Relaxed structures from a DFT study of the aqueous equilibrium C3H8NO2⁺ ⇌ C3H7NO2 + H⁺; ligand, in any protonation state: β-alaninate

They can include metastable forms and fragments. Learned potentials proposed many of the starting structures.

A dissolved species (3 C, 8 H, 1 N and 2 O atoms, charge +1, singlet), relaxed in B3LYP-D4 in a continuum of water:
14
pbc="F F F"
N 0.891 0.553 1.369
C 0.461 -0.744 0.76
C 0.128 -0.596 -0.714
C -1.039 0.318 -0.991
O -1.529 1.074 -0.168
O -1.473 0.236 -2.246
H 1.725 0.938 0.904
H 1.12 0.44 2.366
H -0.406 -1.092 1.337
H 1.285 -1.454 0.894
H -0.091 -1.589 -1.135
H 0.993 -0.209 -1.281
H 0.138 1.253 1.295
H -2.203 0.87 -2.389

A dissolved species (3 C, 8 H, 1 N and 2 O atoms, charge +1, singlet), relaxed in B3LYP-D4 in a continuum of water:
14
pbc="F F F"
N 0.251 -0.533 1.953
C 0.633 -0.415 0.515
C -0.467 0.286 -0.265
C -0.133 0.424 -1.727
O 0.891 0.026 -2.251
O -1.101 1.044 -2.406
H 0.986 -1.009 2.495
H 0.1 0.389 2.388
H 0.809 -1.432 0.144
H 1.577 0.144 0.479
H -1.42 -0.264 -0.188
H -0.656 1.297 0.134
H -0.617 -1.074 2.077
H -0.852 1.115 -3.348

A dissolved species (3 C, 8 H, 1 N and 2 O atoms, charge +1, singlet), relaxed in B3LYP-D4 in a continuum of water:
14
pbc="F F F"
N 1.489 -0.312 0.836
C 0.008 -0.386 1.031
C -0.742 0.435 -0.003
C -0.557 -0.048 -1.423
O -1.344 0.493 -2.354
O 0.276 -0.875 -1.753
H 1.837 0.655 0.899
H 1.75 -0.681 -0.091
H -0.205 -0.013 2.039
H -0.267 -1.447 0.979
H -1.816 0.419 0.242
H -0.437 1.496 0.031
H 1.987 -0.865 1.546
H -1.979 1.129 -1.979

A dissolved species (3 C, 8 H, 1 N and 2 O atoms, charge +1, singlet), relaxed in B3LYP-D4 in a continuum of water:
14
pbc="F F F"
N 0.171 -0.529 -1.518
C -0.838 0.176 -0.668
C -0.199 0.95 0.474
C 0.458 0.149 1.574
O 0.584 -1.151 1.291
O 0.853 0.637 2.615
H 0.86 0.125 -1.916
H 0.689 -1.237 -0.978
H -1.377 0.868 -1.327
H -1.54 -0.585 -0.306
H 0.562 1.654 0.094
H -0.973 1.572 0.949
H 1.032 -1.617 2.023
H -0.282 -1.012 -2.307

A dissolved species with 12 outer waters (3 C, 32 H, 1 N and 14 O atoms, charge +1, singlet), relaxed in B3LYP-D4 in a continuum of water:
50
pbc="F F F"
N 1.701 -0.949 0.008
C 1.122 -2.314 -0.151
C 0.516 -2.524 -1.526
C -0.675 -1.642 -1.814
O -1.324 -1.079 -0.932
O -0.952 -1.531 -3.092
H 2.511 -0.793 -0.639
H 1.964 -0.801 1.004
H 0.374 -2.448 0.64
H 1.936 -3.031 0.018
H 0.165 -3.568 -1.602
H 1.259 -2.39 -2.326
H 1.007 -0.22 -0.199
H -1.752 -0.92 -3.281
O -3.089 2.849 0.741
H -2.168 2.961 1.058
H -3.426 2.115 1.306
O -0.363 2.492 1.528
H -0.621 1.535 1.521
H 0.101 2.632 0.689
O -2.935 0.052 -3.647
H -2.828 0.759 -2.965
H -2.788 0.488 -4.501
O 3.542 -0.567 -2.073
H 4.191 0.15 -2.008
H 2.85 -0.236 -2.702
O 0.295 2.333 -2.319
H -0.597 2.084 -1.968
H 0.818 2.572 -1.539
O 1.425 -0.604 2.777
H 1.643 -1.218 3.515
H 1.589 0.311 3.108
O 1.516 0.305 -3.702
H 1.055 1.024 -3.201
H 0.851 -0.398 -3.783
O -3.65 0.671 2.404
H -4.275 0.009 2.071
H -2.758 0.28 2.252
O -1.095 -0.145 1.739
H -1.133 -0.587 0.867
H -0.266 -0.455 2.175
O 1.611 2.073 3.446
H 0.943 2.341 2.77
H 2.437 2.496 3.166
O -2.186 1.517 -1.489
H -2.59 2.008 -0.729
H -1.955 0.63 -1.143
O 2.019 -2.359 4.84
H 1.262 -2.919 5.076
H 2.722 -2.988 4.611

A dissolved species with 12 outer waters (3 C, 32 H, 1 N and 14 O atoms, charge +1, singlet), relaxed in B3LYP-D4 in a continuum of water:
50
pbc="F F F"
N 1.742 -1.236 1.59
C 1.525 -2.652 1.183
C 1.747 -2.874 -0.305
C 0.705 -2.22 -1.179
O -0.095 -1.384 -0.755
O 0.731 -2.592 -2.436
H 2.75 -0.949 1.536
H 1.362 -1.074 2.542
H 0.502 -2.923 1.471
H 2.223 -3.267 1.765
H 1.752 -3.954 -0.517
H 2.733 -2.496 -0.626
H 1.219 -0.598 0.979
H 0.002 -2.115 -2.967
O 3.422 1.391 -0.812
H 2.433 1.427 -0.854
H 3.707 2.314 -0.739
O -1.417 1.335 -2.883
H -1.264 0.456 -3.291
H -0.624 1.485 -2.323
O -3.477 -1.783 -2.378
H -3.496 -0.973 -1.814
H -3.411 -2.523 -1.755
O 0.296 3.681 3.26
H 1.263 3.752 3.214
H 0.127 3.212 4.093
O -0.216 -0.895 3.654
H -0.809 -0.651 2.905
H -0.217 -0.119 4.235
O -3.254 0.615 -0.958
H -2.567 0.89 -1.619
H -2.751 0.283 -0.184
O -0.76 2.368 1.074
H -1.6 2.81 0.806
H -0.401 2.855 1.852
O 0.682 1.374 -1.003
H 0.216 1.792 -0.236
H 0.446 0.43 -0.941
O 4.342 -0.31 1.118
H 4.059 0.361 0.446
H 4.76 0.199 1.829
O -1.177 -1.37 -3.734
H -2.038 -1.597 -3.285
H -1.283 -1.622 -4.665
O -1.639 -0.213 1.314
H -1.081 -0.719 0.692
H -1.272 0.706 1.286
O -3.249 3.19 0.193
H -3.255 3.851 -0.516
H -3.394 2.329 -0.263

A dissolved species with 12 outer waters (3 C, 32 H, 1 N and 14 O atoms, charge +1, singlet), relaxed in B3LYP-D4 in a continuum of water:
50
pbc="F F F"
N -0.953 -1.223 1.128
C -1.225 -2.424 0.29
C -1.45 -2.067 -1.17
C -2.6 -1.121 -1.403
O -3.318 -0.702 -0.498
O -2.745 -0.761 -2.663
H -0.166 -0.655 0.745
H -0.676 -1.503 2.098
H -2.097 -2.933 0.72
H -0.356 -3.087 0.38
H -1.64 -2.987 -1.746
H -0.55 -1.612 -1.613
H -1.784 -0.623 1.18
H -3.45 -0.031 -2.777
O 2.823 2.309 0.65
H 2.162 3.038 0.614
H 2.989 2.122 1.603
O -0.351 0.797 -3.44
H -0.458 1.335 -2.619
H -1.108 0.185 -3.407
O 0.21 -2.052 3.563
H 1.079 -1.731 3.209
H 0.04 -1.512 4.35
O 1.296 0.147 0.068
H 1.869 0.942 0.238
H 1.538 -0.181 -0.834
O 3.355 1.34 3.206
H 3.034 0.434 2.973
H 2.781 1.634 3.929
O 0.803 4.168 0.188
H 0.31 4.472 0.966
H 0.225 3.484 -0.23
O -0.571 2.081 -0.985
H -1.523 2.058 -0.735
H -0.128 1.35 -0.505
O -4.407 1.224 -2.946
H -4.118 1.768 -2.178
H -4.184 1.746 -3.733
O 2.431 -1.095 2.308
H 2.066 -0.779 1.45
H 3.145 -1.739 2.086
O -3.315 2.069 -0.543
H -3.719 2.589 0.169
H -3.464 1.128 -0.311
O 1.819 -0.62 -2.515
H 1.042 -0.168 -2.932
H 1.687 -1.564 -2.689
O 4.458 -2.896 1.79
H 4.135 -3.757 1.482
H 5.057 -2.597 1.088
